Relaxed crystal structures

TiRuIrAl (F-43m), relaxed in r2SCAN:
{"group": "F-43m", "cell": {"a": 6.061}, "sites": [["Al", "4a", 0, 0, 0], ["Ti", "4b", 0.5, 0.5, 0.5], ["Ru", "4c", 0.25, 0.25, 0.25], ["Ir", "4d", 0.75, 0.75, 0.75]]}

TiRuIr6 (Fm-3m), relaxed in r2SCAN:
{"group": "Fm-3m", "cell": {"a": 7.678}, "sites": [["Ti", "4a", 0, 0, 0], ["Ru", "4b", 0.5, 0.5, 0.5], ["Ir", "24d", 0, 0.25, 0.25]]}

VRuIr6 (Fm-3m), relaxed in r2SCAN:
{"group": "Fm-3m", "cell": {"a": 7.641}, "sites": [["V", "4a", 0, 0, 0], ["Ru", "4b", 0.5, 0.5, 0.5], ["Ir", "24d", 0, 0.25, 0.25]]}

VRuIr6 (P4332), relaxed in r2SCAN:
{"group": "P4_332", "cell": {"a": 7.644}, "sites": [["V", "4a", 0.125, 0.125, 0.125], ["Ru", "4b", 0.625, 0.625, 0.625], ["Ir", "12d", 0.125, 0.3704, 0.8796], ["Ir", "12d", 0.125, 0.6268, 0.6232]]}

VRuIr6 (Immm), relaxed in r2SCAN:
{"group": "Immm", "cell": {"a": 5.397, "b": 5.407, "c": 7.649}, "sites": [["V", "2a", 0, 0, 0], ["Ru", "2b", 0, 0.5, 0.5], ["Ir", "2c", 0.5, 0.5, 0], ["Ir", "2d", 0.5, 0, 0.5], ["Ir", "8k", 0.25, 0.25, 0.25]]}

VRuIr6 (Pm-3m), relaxed in r2SCAN:
{"group": "Pm-3m", "cell": {"a": 7.64}, "sites": [["V", "1a", 0, 0, 0], ["V", "3d", 0.5, 0, 0], ["Ru", "1b", 0.5, 0.5, 0.5], ["Ru", "3c", 0, 0.5, 0.5], ["Ir", "12i", 0, 0.2493, 0.2493], ["Ir", "12j", 0.5, 0.2486, 0.2486]]}

VRuRh5Ir (Immm), relaxed in r2SCAN:
{"group": "Immm", "cell": {"a": 5.355, "b": 5.352, "c": 7.616}, "sites": [["V", "2a", 0, 0, 0], ["Ir", "2b", 0, 0.5, 0.5], ["Ru", "2c", 0.5, 0.5, 0], ["Rh", "2d", 0.5, 0, 0.5], ["Rh", "8k", 0.25, 0.25, 0.25]]}

VRuRh3Ir (Amm2), relaxed in r2SCAN:
{"group": "Amm2", "cell": {"a": 3.799, "b": 3.784, "c": 11.358}, "sites": [["V", "2a", 0, 0, 0], ["Ir", "2b", 0.5, 0, 0.5039], ["Ru", "2a", 0, 0, 0.3414], ["Rh", "2a", 0, 0, 0.6676], ["Rh", "2b", 0.5, 0, 0.1684], ["Rh", "2b", 0.5, 0, 0.8402]]}

VRuRh6Ir (Cmmm), relaxed in r2SCAN:
{"group": "Cmmm", "cell": {"a": 3.794, "b": 34.093, "c": 3.795}, "sites": [["Ru", "2a", 0, 0, 0], ["Ru", "2c", 0.5, 0, 0.5], ["Rh", "4j", 0, 0.0547, 0.5], ["Rh", "4i", 0, 0.1127, 0], ["Ir", "4j", 0, 0.1668, 0.5], ["Rh", "4i", 0, 0.2204, 0], ["Rh", "4j", 0, 0.2788, 0.5], ["V", "4i", 0, 0.3331, 0], ["Rh", "4j", 0, 0.3873, 0.5], ["Rh", "4i", 0, 0.4459, 0]]}

VRuRh6Ir (Fmm2), relaxed in r2SCAN:
{"group": "Fmm2", "cell": {"a": 3.794, "b": 11.375, "c": 11.388}, "sites": [["V", "4a", 0, 0, 0], ["Ru", "4a", 0, 0, 0.335], ["Ir", "4a", 0, 0, 0.6649], ["Rh", "8c", 0, 0.339, -0.0009], ["Rh", "8c", 0, 0.3376, 0.3351], ["Rh", "8c", 0, 0.3363, 0.6654]]}

VRu2Rh8Ir (P4/mmm), relaxed in r2SCAN:
{"group": "P4/mmm", "cell": {"a": 3.792, "c": 11.383}, "sites": [["V", "1a", 0, 0, 0], ["Ir", "1c", 0.5, 0.5, 0], ["Rh", "4i", 0, 0.5, 0.1622], ["Rh", "2g", 0, 0, 0.3379], ["Rh", "2h", 0.5, 0.5, 0.3359], ["Ru", "2e", 0, 0.5, 0.5]]}

VRu2Rh8Ir (I4/mmm), relaxed in r2SCAN:
{"group": "I4/mmm", "cell": {"a": 3.793, "c": 22.75}, "sites": [["V", "2a", 0, 0, 0], ["Ir", "2b", 0, 0, 0.5], ["Rh", "8g", 0, 0.5, 0.081], ["Rh", "4e", 0, 0, 0.1691], ["Rh", "4e", 0, 0, 0.3322], ["Ru", "4d", 0, 0.5, 0.25]]}

VRu2Rh8Ir (Pmm2), relaxed in r2SCAN:
{"group": "Pmm2", "cell": {"a": 8.119, "b": 4.305, "c": 4.677}, "sites": [["V", "1a", 0, 0, 0], ["Ir", "1b", 0, 0.5, 0.67], ["Ru", "1c", 0.5, 0, 0.4981], ["Ru", "1d", 0.5, 0.5, 0.1672], ["Rh", "2e", 0.3332, 0, 0.0016], ["Rh", "2e", 0.165, 0, 0.5031], ["Rh", "2f", 0.166, 0.5, 0.169], ["Rh", "2f", 0.3342, 0.5, 0.6655]]}
